Relaxed structures: Ge/Si0.03125Ge0.84375Sn0.125 on Ge(001)

Each layer is strained to the substrate's lattice, and an alloy is one quasirandom cell.

Bulk Si0.03125Ge0.84375Sn0.125, strained in its (001) plane (27 Ge, 1 Si and 4 Sn atoms), relaxed in r2SCAN+rVV10:
32
Lattice="7.9903 0 0 0 7.9903 0 0 0 11.6784" pbc="T T T"
Ge 3.96 4.022 0.722
Ge 3.974 7.958 0.706
Ge 0.016 0.061 0.834
Ge 0.03 3.934 0.853
Ge 2.032 0.011 2.209
Ge 5.954 0.028 2.183
Ge 2.034 3.986 2.205
Ge 5.954 3.971 2.182
Ge 2.017 2.018 3.645
Ge 2.081 5.978 3.552
Ge 5.906 5.995 3.571
Ge 5.97 2.001 3.666
Ge 0.017 2.024 5.095
Ge 3.977 2.015 5.082
Sn 0.026 5.982 5.067
Ge 3.962 5.975 5.054
Ge 3.898 0.002 6.438
Ge 3.973 3.991 6.523
Ge 0.117 0.079 6.553
Ge 0.011 3.936 6.637
Ge 2.047 0.031 8.029
Ge 2.031 3.97 8.041
Ge 5.95 4.032 7.965
Sn 5.964 7.933 7.952
Ge 2.105 5.996 9.429
Ge 2.025 1.999 9.522
Ge 5.865 5.899 9.502
Sn 5.994 2.068 9.606
Sn 0.007 5.979 10.958
Si 3.969 5.974 10.951
Ge 0.117 2.01 11.068
Ge 3.899 2.006 11.053

A superlattice of the two layers (90 Ge, 1 Si and 5 Sn atoms), relaxed in r2SCAN:
96
Lattice="7.9903 0 0 0 7.9903 0 0 0 34.4676" pbc="T T T"
Ge 7.98 0.095 0.735
Ge 7.984 3.897 0.725
Ge 4.004 3.998 0.659
Ge 4.008 7.984 0.668
Ge 2.013 0.018 2.105
Ge 5.977 0.022 2.126
Ge 2.013 3.976 2.101
Ge 5.978 3.971 2.116
Ge 2.024 1.998 3.543
Ge 1.992 5.991 3.505
Ge 5.997 5.99 3.514
Ge 5.965 1.999 3.559
Ge 0.002 1.998 4.937
Ge 0.001 5.991 4.937
Ge 3.992 5.992 4.929
Ge 3.991 1.998 4.986
Ge 0 0 6.357
Ge 0 3.995 6.358
Ge 3.992 4.007 6.372
Ge 3.992 7.978 6.371
Ge 1.993 4 7.783
Ge 5.994 4 7.782
Ge 1.993 7.986 7.783
Ge 5.993 7.987 7.782
Ge 1.995 1.999 9.197
Ge 5.99 1.999 9.198
Ge 1.992 5.993 9.201
Ge 5.993 5.993 9.203
Ge 3.991 2 10.618
Ge 7.989 2 10.617
Ge -0.001 5.993 10.615
Ge 3.991 5.993 10.616
Ge 3.989 0 12.034
Ge 3.99 3.998 12.039
Ge 7.989 4.001 12.034
Ge 0.001 7.988 12.029
Ge 5.994 7.987 13.44
Ge 1.991 4.002 13.458
Ge 5.993 4.002 13.45
Ge 1.991 7.988 13.455
Ge 6.002 1.994 14.846
Ge 1.984 1.998 14.866
Ge 1.996 5.997 14.886
Ge 5.989 6.001 14.872
Ge 4.004 1.995 16.243
Ge 7.977 1.995 16.293
Ge 4 6.001 16.304
Ge 7.981 6 16.299
Ge 3.999 0.037 17.697
Ge 7.98 0.004 17.727
Ge 4.014 3.964 17.675
Ge 7.971 3.996 17.707
Ge 2.009 0.033 19.121
Ge 5.975 0.022 19.148
Ge 2.012 3.966 19.066
Ge 5.977 3.982 19.144
Ge 2.084 5.967 20.431
Ge 5.903 5.997 20.534
Ge 1.98 2.03 20.563
Ge 6.005 2.003 20.611
Ge 3.97 2.021 21.982
Sn 0.048 5.979 21.989
Ge 3.943 5.972 21.98
Ge 0.021 2.03 22.058
Ge 3.892 0.009 23.356
Ge 3.968 3.987 23.449
Ge 0.127 0.07 23.491
Ge 0.016 3.948 23.581
Ge 5.946 4.032 24.898
Sn 5.962 7.929 24.879
Ge 2.054 0.032 24.965
Ge 2.035 3.969 24.977
Ge 5.862 5.896 26.439
Ge 2.109 5.995 26.362
Ge 2.027 2 26.457
Sn 5.998 2.068 26.547
Sn 0.012 5.974 27.893
Si 3.965 5.97 27.887
Ge 0.128 2.015 28.011
Ge 3.895 2.01 27.992
Ge 3.947 4.025 29.348
Ge 3.973 7.953 29.311
Ge 0.024 0.059 29.446
Ge 0.05 3.937 29.486
Ge 5.953 0.027 30.777
Ge 5.953 3.965 30.78
Ge 2.041 7.986 30.826
Ge 2.043 3.994 30.878
Ge 2.085 6.003 32.235
Ge 5.911 5.992 32.152
Ge 2.032 1.982 32.282
Ge 5.959 1.995 32.256
Ge 4.003 1.991 33.724
Ge 7.985 1.991 33.675
Ge 4.019 5.996 33.691
Sn 7.971 5.996 33.704
